Relaxed structures from a DFT study of the step Ge2H6(g) → GeH3* + GeH3* (at the two atoms of one dimer (bare Si and bare Si)) on otherwise H-covered Si(001)-2×1

They can include metastable forms, forms that only their symmetry keeps from distorting, and reference structures, such as a clean host or a free molecule. Many lattices were held, and may come from another functional. Learned potentials proposed many of the starting structures, and made any amorphous part.

A slab (2 Ge, 52 H and 112 Si atoms), relaxed in r2SCAN+rVV10 with the first 64 atoms held:
166
Lattice="15.3748 0 0 0 15.3748 0 0 0 22" pbc="T T F"
H 1.922 0.789 4.75
H 5.766 0.789 4.75
H 9.609 0.789 4.75
H 13.453 0.789 4.75
H 1.922 3.055 4.75
H 5.766 3.055 4.75
H 9.609 3.055 4.75
H 13.453 3.055 4.75
H 1.922 4.633 4.75
H 5.766 4.633 4.75
H 9.609 4.633 4.75
H 13.453 4.633 4.75
H 1.922 6.899 4.75
H 5.766 6.899 4.75
H 9.609 6.899 4.75
H 13.453 6.899 4.75
H 1.922 8.476 4.75
H 5.766 8.476 4.75
H 9.609 8.476 4.75
H 13.453 8.476 4.75
H 1.922 10.742 4.75
H 5.766 10.742 4.75
H 9.609 10.742 4.75
H 13.453 10.742 4.75
H 1.922 12.32 4.75
H 5.766 12.32 4.75
H 9.609 12.32 4.75
H 13.453 12.32 4.75
H 1.922 14.586 4.75
H 5.766 14.586 4.75
H 9.609 14.586 4.75
H 13.453 14.586 4.75
Si 1.922 1.922 5.718
Si 5.766 1.922 5.718
Si 9.609 1.922 5.718
Si 13.453 1.922 5.718
Si 1.922 5.766 5.718
Si 5.766 5.766 5.718
Si 9.609 5.766 5.718
Si 13.453 5.766 5.718
Si 1.922 9.609 5.718
Si 5.766 9.609 5.718
Si 9.609 9.609 5.718
Si 13.453 9.609 5.718
Si 1.922 13.453 5.718
Si 5.766 13.453 5.718
Si 9.609 13.453 5.718
Si 13.453 13.453 5.718
Si 0 1.922 7.077
Si 3.844 1.922 7.077
Si 7.687 1.922 7.077
Si 11.531 1.922 7.077
Si 0 5.766 7.077
Si 3.844 5.766 7.077
Si 7.687 5.766 7.077
Si 11.531 5.766 7.077
Si 0 9.609 7.077
Si 3.844 9.609 7.077
Si 7.687 9.609 7.077
Si 11.531 9.609 7.077
Si 0 13.453 7.077
Si 3.844 13.453 7.077
Si 7.687 13.453 7.077
Si 11.531 13.453 7.077
Si 3.877 0 8.433
Si 7.655 0 8.433
Si 11.564 0 8.433
Si 15.342 0 8.433
Si 3.876 3.844 8.433
Si 7.653 3.843 8.431
Si 11.564 3.843 8.432
Si 15.342 3.844 8.433
Si 3.876 7.687 8.433
Si 7.654 7.688 8.433
Si 11.564 7.687 8.433
Si 15.342 7.688 8.433
Si 3.877 11.531 8.433
Si 7.654 11.531 8.432
Si 11.566 11.532 8.432
Si 15.343 11.531 8.433
Si 1.922 0 9.706
Si 9.609 0 9.706
Si 1.921 3.844 9.706
Si 9.608 3.84 9.701
Si 1.922 7.687 9.707
Si 9.609 7.687 9.704
Si 1.923 11.531 9.706
Si 9.611 11.534 9.702
Si 5.766 0 9.874
Si 13.453 0 9.874
Si 5.765 3.843 9.874
Si 13.453 3.843 9.873
Si 5.765 7.687 9.873
Si 13.453 7.687 9.873
Si 5.766 11.531 9.873
Si 13.453 11.532 9.874
Si 1.922 1.922 11.02
Si 9.609 1.921 11.019
Si 1.92 5.766 11.022
Si 9.605 5.761 11.011
Si 1.923 9.609 11.021
Si 9.613 9.613 11.012
Si 1.922 13.453 11.02
Si 9.609 13.453 11.019
Si 5.765 1.922 11.275
Si 13.453 1.922 11.275
Si 5.764 5.765 11.274
Si 13.453 5.765 11.274
Si 5.766 9.609 11.274
Si 13.454 9.609 11.274
Si 5.766 13.453 11.275
Si 13.453 13.453 11.275
Si 0.11 1.922 12.513
Si 3.734 1.922 12.513
Si 7.798 1.922 12.512
Si 11.421 1.922 12.513
Si 0.107 5.765 12.515
Si 3.734 5.765 12.513
Si 7.797 5.764 12.508
Si 11.415 5.763 12.499
Si 0.11 9.61 12.513
Si 3.736 9.609 12.515
Si 7.803 9.611 12.5
Si 11.421 9.61 12.508
Si 0.11 13.453 12.513
Si 3.734 13.453 12.513
Si 7.797 13.452 12.513
Si 11.421 13.452 12.512
Si 0.718 0 13.73
Si 3.126 0 13.73
Si 8.406 0 13.73
Si 10.813 0 13.73
Si 0.717 3.844 13.732
Si 3.125 3.844 13.731
Si 8.405 3.844 13.731
Si 10.813 3.846 13.728
Si 0.72 7.688 13.728
Si 3.124 7.687 13.728
Si 8.405 7.69 13.723
Si 10.813 7.684 13.722
Si 0.718 11.531 13.731
Si 3.126 11.531 13.732
Si 8.405 11.529 13.728
Si 10.813 11.53 13.731
H 0.184 -0.001 15.124
H 3.66 0 15.124
H 7.871 0 15.123
H 11.347 0 15.123
H 0.183 3.843 15.126
H 3.66 3.844 15.125
H 7.871 3.838 15.124
H 11.352 3.85 15.121
H 0.202 7.691 15.127
H 3.641 7.684 15.127
H 0.184 11.53 15.125
H 3.661 11.532 15.125
H 7.867 11.525 15.121
H 11.347 11.536 15.124
H 13.159 7.231 15.9
Ge 11.678 7.616 15.93
Ge 7.537 7.749 15.93
H 6.051 8.114 15.899
H 7.69 6.396 16.627
H 11.542 8.97 16.628
H 10.929 6.57 16.759
H 8.273 8.802 16.761

A slab (2 Ge, 52 H and 112 Si atoms), relaxed in rev-vdW-DF2 with the first 64 atoms held:
166
Lattice="15.3748 0 0 0 15.3748 0 0 0 22" pbc="T T F"
H 1.922 0.789 4.75
H 5.766 0.789 4.75
H 9.609 0.789 4.75
H 13.453 0.789 4.75
H 1.922 3.055 4.75
H 5.766 3.055 4.75
H 9.609 3.055 4.75
H 13.453 3.055 4.75
H 1.922 4.633 4.75
H 5.766 4.633 4.75
H 9.609 4.633 4.75
H 13.453 4.633 4.75
H 1.922 6.899 4.75
H 5.766 6.899 4.75
H 9.609 6.899 4.75
H 13.453 6.899 4.75
H 1.922 8.476 4.75
H 5.766 8.476 4.75
H 9.609 8.476 4.75
H 13.453 8.476 4.75
H 1.922 10.742 4.75
H 5.766 10.742 4.75
H 9.609 10.742 4.75
H 13.453 10.742 4.75
H 1.922 12.32 4.75
H 5.766 12.32 4.75
H 9.609 12.32 4.75
H 13.453 12.32 4.75
H 1.922 14.586 4.75
H 5.766 14.586 4.75
H 9.609 14.586 4.75
H 13.453 14.586 4.75
Si 1.922 1.922 5.718
Si 5.766 1.922 5.718
Si 9.609 1.922 5.718
Si 13.453 1.922 5.718
Si 1.922 5.766 5.718
Si 5.766 5.766 5.718
Si 9.609 5.766 5.718
Si 13.453 5.766 5.718
Si 1.922 9.609 5.718
Si 5.766 9.609 5.718
Si 9.609 9.609 5.718
Si 13.453 9.609 5.718
Si 1.922 13.453 5.718
Si 5.766 13.453 5.718
Si 9.609 13.453 5.718
Si 13.453 13.453 5.718
Si 0 1.922 7.077
Si 3.844 1.922 7.077
Si 7.687 1.922 7.077
Si 11.531 1.922 7.077
Si 0 5.766 7.077
Si 3.844 5.766 7.077
Si 7.687 5.766 7.077
Si 11.531 5.766 7.077
Si 0 9.609 7.077
Si 3.844 9.609 7.077
Si 7.687 9.609 7.077
Si 11.531 9.609 7.077
Si 0 13.453 7.077
Si 3.844 13.453 7.077
Si 7.687 13.453 7.077
Si 11.531 13.453 7.077
Si 3.877 0 8.444
Si 7.655 0 8.444
Si 11.564 0 8.444
Si 15.342 0 8.444
Si 3.876 3.844 8.444
Si 7.653 3.843 8.442
Si 11.564 3.843 8.443
Si 15.342 3.844 8.443
Si 3.876 7.687 8.444
Si 7.654 7.688 8.444
Si 11.564 7.687 8.444
Si 15.342 7.687 8.444
Si 3.877 11.531 8.443
Si 7.654 11.531 8.443
Si 11.566 11.532 8.442
Si 15.342 11.531 8.444
Si 1.922 0 9.727
Si 9.609 0 9.727
Si 1.921 3.844 9.727
Si 9.608 3.84 9.722
Si 1.922 7.687 9.728
Si 9.609 7.687 9.726
Si 1.922 11.531 9.727
Si 9.611 11.534 9.723
Si 5.766 0 9.893
Si 13.453 0 9.893
Si 5.765 3.843 9.892
Si 13.453 3.843 9.891
Si 5.765 7.687 9.892
Si 13.453 7.687 9.892
Si 5.766 11.531 9.891
Si 13.454 11.532 9.892
Si 9.605 5.761 11.045
Si 9.614 9.613 11.045
Si 1.922 1.922 11.051
Si 9.609 1.922 11.051
Si 1.92 5.765 11.053
Si 1.923 9.609 11.052
Si 1.922 13.453 11.051
Si 9.609 13.453 11.051
Si 5.766 1.922 11.301
Si 13.453 1.922 11.301
Si 5.764 5.765 11.3
Si 13.452 5.765 11.299
Si 5.766 9.609 11.3
Si 13.454 9.609 11.3
Si 5.766 13.452 11.301
Si 13.453 13.453 11.301
Si 7.794 5.765 12.548
Si 11.419 5.763 12.54
Si 7.8 9.611 12.541
Si 11.425 9.609 12.549
Si 0.107 1.922 12.552
Si 3.736 1.922 12.552
Si 7.795 1.923 12.552
Si 11.424 1.922 12.553
Si 0.104 5.765 12.554
Si 3.737 5.765 12.552
Si 0.107 9.61 12.552
Si 3.739 9.609 12.554
Si 0.107 13.452 12.552
Si 3.737 13.453 12.552
Si 7.795 13.452 12.553
Si 11.424 13.452 12.552
Si 0.713 0 13.783
Si 3.13 0 13.783
Si 8.401 0 13.783
Si 10.818 -0.001 13.783
Si 0.712 3.844 13.784
Si 3.13 3.844 13.784
Si 8.4 3.844 13.784
Si 10.817 3.845 13.782
Si 0.716 7.688 13.78
Si 3.128 7.687 13.78
Si 8.401 7.691 13.777
Si 10.818 7.683 13.777
Si 0.714 11.531 13.784
Si 3.131 11.531 13.784
Si 8.401 11.529 13.783
Si 10.818 11.53 13.785
H 0.167 -0.001 15.186
H 3.676 0 15.186
H 7.855 0 15.186
H 11.364 0 15.186
H 0.166 3.843 15.187
H 3.676 3.845 15.187
H 7.855 3.839 15.187
H 11.366 3.849 15.185
H 0.186 7.691 15.188
H 3.657 7.684 15.188
H 0.167 11.529 15.187
H 3.677 11.531 15.187
H 7.853 11.526 15.185
H 11.364 11.536 15.188
H 13.192 7.242 15.961
Ge 11.695 7.615 15.999
Ge 7.524 7.749 15.999
H 6.023 8.102 15.963
H 7.692 6.388 16.702
H 11.545 8.978 16.703
H 10.952 6.551 16.831
H 8.255 8.822 16.832

A slab (2 Ge, 52 H and 112 Si atoms), relaxed in PBEsol with the first 64 atoms held:
166
Lattice="15.3748 0 0 0 15.3748 0 0 0 22" pbc="T T F"
H 1.922 0.789 4.75
H 5.766 0.789 4.75
H 9.609 0.789 4.75
H 13.453 0.789 4.75
H 1.922 3.055 4.75
H 5.766 3.055 4.75
H 9.609 3.055 4.75
H 13.453 3.055 4.75
H 1.922 4.633 4.75
H 5.766 4.633 4.75
H 9.609 4.633 4.75
H 13.453 4.633 4.75
H 1.922 6.899 4.75
H 5.766 6.899 4.75
H 9.609 6.899 4.75
H 13.453 6.899 4.75
H 1.922 8.476 4.75
H 5.766 8.476 4.75
H 9.609 8.476 4.75
H 13.453 8.476 4.75
H 1.922 10.742 4.75
H 5.766 10.742 4.75
H 9.609 10.742 4.75
H 13.453 10.742 4.75
H 1.922 12.32 4.75
H 5.766 12.32 4.75
H 9.609 12.32 4.75
H 13.453 12.32 4.75
H 1.922 14.586 4.75
H 5.766 14.586 4.75
H 9.609 14.586 4.75
H 13.453 14.586 4.75
Si 1.922 1.922 5.718
Si 5.766 1.922 5.718
Si 9.609 1.922 5.718
Si 13.453 1.922 5.718
Si 1.922 5.766 5.718
Si 5.766 5.766 5.718
Si 9.609 5.766 5.718
Si 13.453 5.766 5.718
Si 1.922 9.609 5.718
Si 5.766 9.609 5.718
Si 9.609 9.609 5.718
Si 13.453 9.609 5.718
Si 1.922 13.453 5.718
Si 5.766 13.453 5.718
Si 9.609 13.453 5.718
Si 13.453 13.453 5.718
Si 0 1.922 7.077
Si 3.844 1.922 7.077
Si 7.687 1.922 7.077
Si 11.531 1.922 7.077
Si 0 5.766 7.077
Si 3.844 5.766 7.077
Si 7.687 5.766 7.077
Si 11.531 5.766 7.077
Si 0 9.609 7.077
Si 3.844 9.609 7.077
Si 7.687 9.609 7.077
Si 11.531 9.609 7.077
Si 0 13.453 7.077
Si 3.844 13.453 7.077
Si 7.687 13.453 7.077
Si 11.531 13.453 7.077
Si 3.879 0 8.433
Si 7.653 0 8.433
Si 11.566 0 8.433
Si 15.34 0 8.433
Si 3.878 3.844 8.433
Si 7.652 3.843 8.432
Si 11.566 3.843 8.433
Si 15.34 3.844 8.433
Si 3.878 7.687 8.433
Si 7.653 7.688 8.433
Si 11.566 7.687 8.433
Si 15.34 7.687 8.433
Si 3.879 11.531 8.433
Si 7.653 11.531 8.433
Si 11.567 11.531 8.432
Si 15.34 11.531 8.433
Si 1.922 0 9.705
Si 9.609 0 9.705
Si 1.921 3.844 9.705
Si 9.608 3.842 9.703
Si 1.922 7.687 9.705
Si 9.609 7.687 9.704
Si 1.922 11.53 9.705
Si 9.61 11.533 9.703
Si 5.766 0 9.875
Si 13.453 0 9.875
Si 5.766 3.844 9.875
Si 13.452 3.844 9.875
Si 5.766 7.687 9.875
Si 13.453 7.687 9.875
Si 5.766 11.531 9.875
Si 13.453 11.531 9.875
Si 1.922 1.922 11.021
Si 9.609 1.922 11.021
Si 1.921 5.766 11.021
Si 9.606 5.764 11.017
Si 1.923 9.609 11.021
Si 9.613 9.61 11.017
Si 1.922 13.453 11.021
Si 9.609 13.453 11.021
Si 5.765 1.922 11.274
Si 13.453 1.922 11.274
Si 5.765 5.766 11.274
Si 13.452 5.766 11.274
Si 5.767 9.609 11.274
Si 13.453 9.609 11.275
Si 5.766 13.453 11.274
Si 13.453 13.453 11.274
Si 0.109 1.921 12.511
Si 3.735 1.922 12.511
Si 7.796 1.923 12.511
Si 11.422 1.922 12.511
Si 0.107 5.765 12.512
Si 3.735 5.765 12.511
Si 7.797 5.768 12.51
Si 11.417 5.766 12.504
Si 0.109 9.609 12.511
Si 3.736 9.609 12.512
Si 7.801 9.608 12.505
Si 11.422 9.607 12.511
Si 0.109 13.453 12.511
Si 3.735 13.453 12.511
Si 7.796 13.453 12.511
Si 11.422 13.452 12.511
Si 0.722 0 13.725
Si 3.122 0 13.725
Si 8.409 0 13.724
Si 10.809 -0.001 13.724
Si 0.721 3.843 13.725
Si 3.121 3.843 13.725
Si 8.409 3.845 13.725
Si 10.809 3.845 13.723
Si 0.722 7.687 13.724
Si 3.121 7.687 13.724
Si 8.407 7.69 13.733
Si 10.811 7.684 13.733
Si 0.722 11.531 13.725
Si 3.122 11.531 13.725
Si 8.41 11.529 13.723
Si 10.809 11.53 13.725
H 0.188 -0.001 15.133
H 3.655 0 15.133
H 7.876 0 15.133
H 11.343 0 15.133
H 0.188 3.842 15.134
H 3.655 3.844 15.134
H 7.877 3.841 15.134
H 11.343 3.848 15.132
H 0.191 7.687 15.134
H 3.652 7.687 15.134
H 0.189 11.53 15.134
H 3.655 11.532 15.134
H 7.875 11.527 15.132
H 11.342 11.533 15.135
H 13.167 7.279 15.919
Ge 11.669 7.629 15.948
Ge 7.549 7.736 15.948
H 6.047 8.065 15.92
H 7.739 6.378 16.643
H 11.498 8.988 16.644
H 10.935 6.561 16.775
H 8.27 8.812 16.776
